Relaxed surfaces of B17N15 (R3m)

Miller indices refer to the conventional cell with roughly a = 10.1 Å, c = 10.5 Å. A slab's termination, or an adsorbate's site, needn't be the most stable one. Unless it was free, the lattice is the bulk crystal's, which may come from another functional.

A (0001) slab (51 B and 45 N atoms), relaxed in r2SCAN with the first 32 atoms held:
96
Lattice="10.0958 0 0 5.0479 8.7432 0 0 0 20.6622" pbc="T T F"
B 10.096 5.829 10.045
B 10.096 4.237 10.289
B 8.717 6.625 10.289
B 11.474 6.625 10.289
B 5.048 0 10.476
N 5.048 1.456 10.544
N 3.785 3.643 10.544
N 6.311 3.643 10.544
N 8.819 3.592 10.468
N 11.372 3.592 10.468
B 2.524 4.372 10.476
B 7.572 4.372 10.476
N 7.52 5.842 10.468
N 12.672 5.842 10.468
N 8.797 8.053 10.468
N 11.395 8.053 10.468
B 0 0 10.618
B 2.506 0.019 10.574
B 7.59 0.019 10.574
N 10.096 1.447 10.606
N 2.525 1.458 10.6
N 7.57 1.458 10.6
B 1.269 2.161 10.574
B 3.783 2.184 10.558
B 6.313 2.184 10.558
B 8.826 2.161 10.574
B 5.048 4.375 10.558
N 5.048 5.827 10.6
B 3.812 6.563 10.574
B 6.284 6.563 10.574
N 6.301 8.02 10.606
N 13.89 8.02 10.606
B 0 0 6.568
B 1.38 0.797 6.813
B 8.716 0.797 6.813
B 5.048 7.15 6.813
N 2.576 0.014 6.992
N 7.52 0.014 6.992
N 1.3 2.224 6.992
N 8.796 2.224 6.992
B 10.096 2.914 7.005
N 3.772 6.505 6.992
N 6.324 6.505 6.992
B 7.572 7.286 7.005
B 12.62 7.286 7.005
B 3.811 0.735 7.116
B 6.284 0.735 7.116
B 2.542 2.933 7.116
B 7.554 2.933 7.116
N 7.573 4.372 7.138
N 10.096 4.37 7.071
N 12.618 4.372 7.138
B 3.779 5.075 7.116
B 6.317 5.075 7.116
B 8.831 5.098 7.093
B 11.361 5.098 7.093
N 8.833 6.558 7.071
N 11.359 6.558 7.071
B 10.096 7.289 7.093
N 10.096 8.742 7.138
N 3.794 2.191 7.152
N 6.302 2.191 7.152
B 5.048 2.914 7.169
N 5.048 4.362 7.152
B 5.048 2.914 13.494
B 5.048 1.321 13.743
B 3.668 3.711 13.743
B 6.427 3.711 13.743
N 3.771 0.677 13.928
N 6.324 0.677 13.928
B 2.523 1.456 13.945
B 7.573 1.456 13.945
N 2.472 2.928 13.928
N 7.624 2.928 13.928
N 3.748 5.139 13.928
N 6.347 5.139 13.928
B 5.048 5.83 13.945
N 1.263 0.729 14.027
N 8.833 0.729 14.027
B 10.096 1.459 14.042
B 8.86 3.649 14.045
B 11.332 3.649 14.045
B 7.59 5.848 14.045
B 12.601 5.848 14.045
N 5.048 7.285 14.027
B 6.311 8.014 14.042
B 8.826 7.989 14.045
B 11.365 7.989 14.045
B 13.88 8.014 14.042
N 10.096 2.913 14.079
N 8.842 5.105 14.073
N 11.349 5.105 14.073
B 10.096 5.829 14.088
N 7.57 7.287 14.079
N 10.096 7.276 14.073
N 12.621 7.287 14.079

A (11-20) slab (51 B and 45 N atoms), relaxed in r2SCAN:
96
Lattice="6.7756 0 0 -1.4917 8.9154 0 0 0 30.7731" pbc="T T F"
N 0.401 7.879 6.611
B -0.828 8.098 6.969
B 1.148 7.761 7.818
N 2.603 7.524 7.924
N 5.003 8.478 7.902
B 3.55 8.539 8.139
N 4.156 5.741 8.976
N 4.667 0.779 9.104
B 3.039 6.554 9.052
N 0.425 7.951 9.112
B -0.941 8.427 9.127
B 3.553 1.447 9.466
B 4.725 5.138 10.073
B -0.59 4.17 10.175
N 2.776 2.131 10.342
N 2.267 6.713 10.316
B 1.044 7.481 10.342
B 5.462 0.651 10.375
B 1.468 2.992 10.395
N 5.221 8.867 10.354
N 4.168 5.501 11.524
B 2.923 6.26 11.542
N 4.856 1.141 11.604
B 3.579 1.866 11.635
N 0.398 7.808 11.598
B -0.865 8.531 11.583
N 1.227 3.445 11.72
B -0.019 4.135 11.711
B 4.783 5.208 12.809
N 2.3 6.647 12.827
B 1.055 7.383 12.829
N 5.274 8.894 12.814
B 5.499 0.725 12.87
N 3.05 2.309 12.885
B 1.85 3.085 12.937
N -0.696 4.527 12.901
B -0.887 8.344 14.007
N 4.831 1.109 14.115
B 3.658 1.925 14.131
B -0.07 4.185 14.148
N 4.163 5.576 14.105
B 2.902 6.296 14.105
N 0.408 7.709 14.078
N 1.203 3.47 14.154
B 5.305 0.622 15.387
N 3.057 2.325 15.387
B 1.825 3.09 15.387
N -0.713 4.531 15.387
B 4.789 5.233 15.387
N 2.274 6.662 15.387
B 0.998 7.358 15.387
B 5.092 8.559 15.387
B 3.658 1.925 16.642
N 1.203 3.47 16.619
B -0.07 4.185 16.625
N 4.831 1.109 16.658
N 4.163 5.576 16.668
B 2.902 6.296 16.668
N 0.408 7.709 16.695
B -0.887 8.344 16.766
B 1.85 3.085 17.836
B 5.499 0.725 17.903
N 3.05 2.309 17.888
N -0.696 4.527 17.872
N 2.3 6.647 17.946
B 1.055 7.383 17.945
B 4.783 5.208 17.964
N 5.274 8.894 17.959
B 3.579 1.866 19.138
N 1.227 3.445 19.053
B -0.019 4.135 19.062
N 4.856 1.141 19.169
N 4.168 5.501 19.249
B 2.923 6.26 19.231
N 0.398 7.808 19.175
B -0.865 8.531 19.19
B 5.462 0.651 20.398
N 2.776 2.131 20.431
B 1.468 2.992 20.378
B 1.044 7.481 20.431
N 5.221 8.867 20.419
N 2.267 6.713 20.457
B -0.59 4.17 20.598
B 4.725 5.138 20.7
B 3.553 1.447 21.307
B -0.941 8.427 21.646
N 4.667 0.779 21.669
B 3.039 6.554 21.721
N 0.425 7.951 21.661
N 4.156 5.741 21.797
B 3.55 8.539 22.634
N 2.603 7.524 22.849
N 5.003 8.478 22.871
B 1.148 7.761 22.955
B -0.828 8.098 23.804
N 0.401 7.879 24.162

A (10-14) slab (85 B and 75 N atoms), relaxed in r2SCAN with the first 63 atoms held:
160
Lattice="10.0958 0 0 0 12.1587 0 0 0 25.6509" pbc="T T F"
N 0 9.6 10.441
N 2.525 9.612 10.439
N 7.57 9.612 10.439
B 1.269 10.293 10.614
B 3.783 10.32 10.605
B 6.313 10.32 10.605
B 8.826 10.293 10.614
B 0 0.206 10.93
N 1.277 11.695 10.919
N 8.819 11.695 10.919
N 3.785 11.723 11.007
N 6.311 11.723 11.007
B 2.524 0.282 11.148
B 7.572 0.282 11.148
B 0 1.802 11.148
B 5.048 0.262 11.228
N 2.576 1.694 11.558
N 7.52 1.694 11.558
B 1.379 2.496 11.609
B 8.717 2.496 11.609
N 5.048 1.643 11.681
B 3.812 2.356 11.865
B 6.284 2.356 11.865
N 1.299 3.814 12.186
N 8.797 3.814 12.186
N 3.795 3.743 12.309
N 6.301 3.743 12.309
B 0 4.473 12.39
B 5.048 4.433 12.526
B 2.542 4.464 12.49
B 7.554 4.464 12.49
N 2.523 5.836 12.923
N 5.048 5.824 12.926
N 7.573 5.836 12.923
N 0 5.851 12.869
B 1.265 6.544 13.089
B 3.778 6.517 13.098
B 6.317 6.517 13.098
B 8.831 6.544 13.089
N 3.771 7.919 13.403
N 6.324 7.919 13.403
B 5.048 8.589 13.414
N 1.263 7.947 13.491
N 8.833 7.947 13.491
B 2.524 8.665 13.632
B 7.572 8.665 13.632
B 5.048 10.185 13.632
B 0 8.645 13.712
N 2.472 10.077 14.042
N 7.624 10.077 14.042
B 3.669 10.879 14.093
B 6.427 10.879 14.093
N 0 10.025 14.165
B 1.236 10.739 14.349
B 8.859 10.739 14.349
N 3.749 0.038 14.671
N 6.347 0.038 14.671
N 1.253 12.126 14.793
N 8.842 12.126 14.793
B 5.048 0.697 14.874
B 0 0.658 15.01
B 2.506 0.688 14.974
B 7.59 0.688 14.974
N 2.486 9.098 6.932
N 5.045 9.094 6.94
B 3.764 9.755 7.064
B 1.613 10.036 7.114
B 5.919 10.031 7.121
N 1.24 11.324 7.413
N 3.768 11.272 7.407
N 6.302 11.316 7.423
N 8.827 11.282 7.519
B 2.531 12.007 7.579
B 5.006 12.006 7.576
B 7.616 11.96 7.609
B 10.031 11.974 7.613
N 2.505 1.246 7.929
N 7.57 1.236 7.949
N 5.03 1.251 7.905
N 10.084 1.253 7.97
B 3.76 1.942 8.058
B 6.314 1.929 8.064
B 8.82 1.948 8.129
B 1.246 1.951 8.117
N 3.758 3.356 8.323
N 6.315 3.353 8.326
B 5.035 4.02 8.303
N 1.254 3.366 8.484
N 8.821 3.367 8.489
B 2.511 4.089 8.593
B 7.564 4.088 8.595
B 5.05 5.629 8.552
B 10.086 4.057 8.714
N 2.469 5.488 9.033
N 7.616 5.492 9.031
B 3.662 6.291 9.084
B 6.424 6.3 9.075
N 10.091 5.431 9.183
B 1.234 6.143 9.366
B 8.853 6.142 9.367
N 3.754 7.58 9.719
N 6.346 7.59 9.707
N 1.253 7.516 9.843
N 8.84 7.519 9.834
B 5.047 8.251 9.896
B 0 8.208 10.045
B 2.508 8.236 10.001
B 7.588 8.239 10.007
N 5.048 9.625 10.399
N 0 2.042 15.438
N 2.525 2.058 15.417
N 5.047 2.071 15.365
N 7.571 2.055 15.426
B 1.273 2.745 15.581
B 8.826 2.744 15.583
B 3.784 2.774 15.566
B 6.31 2.77 15.573
B 0.004 4.825 15.845
N 8.823 4.149 15.864
N 1.275 4.15 15.857
N 3.785 4.182 15.932
N 6.313 4.177 15.947
B 0.005 6.433 16.005
B 2.524 4.892 16.077
B 7.574 4.892 16.075
B 5.046 4.868 16.162
N 2.566 6.313 16.478
N 7.53 6.312 16.471
B 1.378 7.126 16.496
B 8.723 7.12 16.479
N 5.047 6.249 16.622
B 6.289 6.949 16.798
B 3.805 6.954 16.797
N 8.812 8.442 17.084
N 1.293 8.458 17.092
N 3.783 8.339 17.255
N 6.312 8.328 17.269
B 0.002 9.118 17.291
B 7.568 9.041 17.429
B 2.539 9.078 17.418
B 5.044 8.98 17.504
N 10.094 10.539 17.794
N 7.59 10.405 17.924
N 2.525 10.465 17.87
N 5.045 10.336 17.981
B 1.295 11.194 17.994
B 8.797 11.174 18.026
B 3.807 11.085 18.1
B 6.309 10.966 18.202
N 3.836 0.311 18.415
N 1.314 0.539 18.383
N 8.737 0.551 18.404
B 10.078 0.825 18.42
N 6.308 0.151 18.634
B 5.111 0.924 18.607
B 2.718 1.238 18.566
B 7.298 1.166 18.628
B 6.004 2.442 18.832
N 3.091 2.577 18.876
B 4.442 2.758 18.934

A (11-23) slab (68 B and 60 N atoms), relaxed in r2SCAN with the first 47 atoms held:
128
Lattice="6.7756 0 0 0.7459 15.7861 0 0 0 24.1944" pbc="T T F"
B 5.097 12.248 10.219
B 1.414 4.165 10.442
N 2.663 6.803 10.43
B 3.255 8.135 10.374
B 6.341 0.207 10.491
N 0.811 2.844 10.476
N 6.459 14.689 10.481
B 3.043 10.582 10.998
N 0.781 5.277 11.144
N 2.579 9.221 11.101
N 4.515 13.24 11.089
N 5.713 1.308 11.189
B 6.336 2.624 11.154
B 1.414 6.592 11.156
B 5.19 14.504 11.172
N 5.671 3.74 11.764
B 6.269 5.084 11.8
N 2.579 11.67 11.822
B 3.255 12.976 11.8
B 4.444 1.09 11.871
N 0.811 7.683 11.901
B 1.402 8.996 11.891
N 4.57 15.577 11.903
B 4.351 3.502 12.292
N 3.769 2.197 12.485
N 5.671 6.233 12.497
B 6.336 7.501 12.589
N 0.805 10.103 12.624
B 1.402 11.431 12.608
N 2.663 14.065 12.568
B 3.299 15.379 12.578
B 3.542 4.769 12.869
B 4.351 6.147 13.07
B 2.509 2.033 13.225
N 1.917 0.702 13.281
N 5.713 8.588 13.332
B 6.341 9.892 13.342
N 0.811 12.528 13.327
B 1.414 13.85 13.293
B 2.297 4.48 13.849
N 3.769 7.139 13.939
B 0.668 0.49 14.007
N 1.833 3.119 13.952
B 4.444 8.402 14.023
N 5.713 10.993 14.04
B 6.336 12.309 14.004
N 0.781 14.962 13.994
B 5.478 15.47 6.571
N 6.693 2.653 6.944
N 5.315 14.261 6.993
B 4.482 1.155 7.131
N 1.77 6.479 7.229
B 6.893 3.896 7.258
B 5.34 2.521 7.46
B 2.071 7.708 7.507
B 4.053 14.225 7.702
N 6.529 5.085 7.809
B 0.455 6.351 7.803
N 3.482 12.927 7.933
N 1.771 8.965 7.975
B 3.121 0.911 8.127
B 2.414 10.24 8.198
N 3.324 15.369 8.246
N 4.612 3.534 8.294
N 3.902 10.432 8.336
B 5.21 4.838 8.431
N 6.508 7.46 8.42
B 7.113 8.779 8.426
N 1.575 11.397 8.419
B 2.119 12.744 8.398
B 4.111 11.836 8.521
N 2.62 1.998 8.932
N 6.407 9.907 8.883
B 7.012 11.211 8.942
B 3.312 3.292 8.962
N 1.457 13.873 8.953
B 2.109 15.164 8.984
N 4.593 5.914 9.123
B 5.208 7.224 9.079
B 5.004 9.65 9.28
N 6.384 12.357 9.595
N 0.787 0.454 9.745
B 1.411 1.769 9.719
N 2.684 4.373 9.727
N 4.501 8.318 9.653
B 7.025 13.65 9.674
B 3.303 5.696 9.751
B 4.146 10.907 9.912
B 2.52 6.86 14.649
N 6.831 1.588 14.732
B 0.651 2.894 14.724
N 1.829 5.564 14.669
B 4.454 10.773 14.742
N 5.689 13.412 14.697
B 6.31 14.748 14.703
N 3.83 9.478 14.76
N 4.981 0.108 15.381
B 5.586 1.413 15.433
N 6.815 4.005 15.424
B 0.641 5.322 15.448
N 1.945 7.94 15.415
N 3.8 11.872 15.418
B 4.442 13.155 15.392
B 2.57 9.252 15.454
B 3.781 0.006 16.11
N 4.921 2.506 16.135
B 5.586 3.787 16.121
B 0.722 7.689 16.131
B 2.545 11.658 16.139
N 6.823 6.414 16.174
N 1.923 10.348 16.162
B 3.705 14.382 16.219
N 3.079 1.026 16.809
N 4.962 4.925 16.82
N 6.873 8.797 16.847
B 3.605 2.374 16.858
B 5.538 6.257 16.881
B 0.631 10.139 16.871
N 1.81 12.733 16.87
B 2.241 14.125 16.975
B 2.075 0.045 17.091
B 3.798 4.413 17.328
B 5.714 8.283 17.375
B 0.68 12.139 17.364
N 2.943 3.458 17.509
N 1.628 15.281 17.513
N 4.864 7.323 17.566
N 6.646 11.148 17.554
